Relaxed crystal structures

Ba3Re2O9 (R-3m), relaxed in PBE:
{"group": "R-3m", "cell": {"a": 5.74, "c": 21.035}, "sites": [["Ba", "3a", 0, 0, 0], ["Ba", "6c", 0, 0, 0.2107], ["Re", "6c", 0, 0, 0.3909], ["O", "9e", 0.5, 0, 0], ["O", "18h", 0.1755, 0.8245, 0.1036]]}

BaRhO3 (P63/mmc), relaxed in PBE:
{"group": "P6_3/mmc", "cell": {"a": 5.793, "c": 5.057}, "sites": [["Ba", "2d", "1/3", "2/3", 0.75], ["Rh", "2a", 0, 0, 0], ["O", "6h", 0.157, 0.314, 0.25]]}

BaRuO3 (R-3m), relaxed in PBE:
{"group": "R-3m", "cell": {"a": 5.79, "c": 21.846}, "sites": [["Ba", "3a", 0, 0, 0], ["Ba", "6c", 0, 0, 0.22], ["Ru", "3b", 0, 0, 0.5], ["Ru", "6c", 0, 0, 0.3833], ["O", "9e", 0.5, 0, 0], ["O", "18h", 0.1782, 0.8218, 0.1078]]}

Ba2ScWO6 (Fm-3m), relaxed in PBE:
{"group": "Fm-3m", "cell": {"a": 8.234}, "sites": [["Ba", "8c", 0.25, 0.25, 0.25], ["Sc", "4a", 0, 0, 0], ["W", "4b", 0.5, 0.5, 0.5], ["O", "24e", 0.2595, 0, 0]]}

Ba2ScReO6 (Fm-3m), relaxed in PBE:
{"group": "Fm-3m", "cell": {"a": 8.21}, "sites": [["Ba", "8c", 0.25, 0.25, 0.25], ["Sc", "4a", 0, 0, 0], ["Re", "4b", 0.5, 0.5, 0.5], ["O", "24e", 0.2589, 0, 0]]}

Ba2LuWO6 (Fm-3m), relaxed in PBE:
{"group": "Fm-3m", "cell": {"a": 8.383}, "sites": [["Ba", "8c", 0.25, 0.25, 0.25], ["Lu", "4a", 0, 0, 0], ["W", "4b", 0.5, 0.5, 0.5], ["O", "24e", 0.2637, 0, 0]]}

Ba2TiNbO6 (Fm-3m), relaxed in PBE:
{"group": "Fm-3m", "cell": {"a": 8.144}, "sites": [["Ba", "8c", 0.25, 0.25, 0.25], ["Ti", "4a", 0, 0, 0], ["Nb", "4b", 0.5, 0.5, 0.5], ["O", "24e", 0.2494, 0, 0]]}

Ba2ScMoO6 (Fm-3m), relaxed in PBE:
{"group": "Fm-3m", "cell": {"a": 8.221}, "sites": [["Ba", "8c", 0.25, 0.25, 0.25], ["Sc", "4a", 0, 0, 0], ["Mo", "4b", 0.5, 0.5, 0.5], ["O", "24e", 0.259, 0, 0]]}
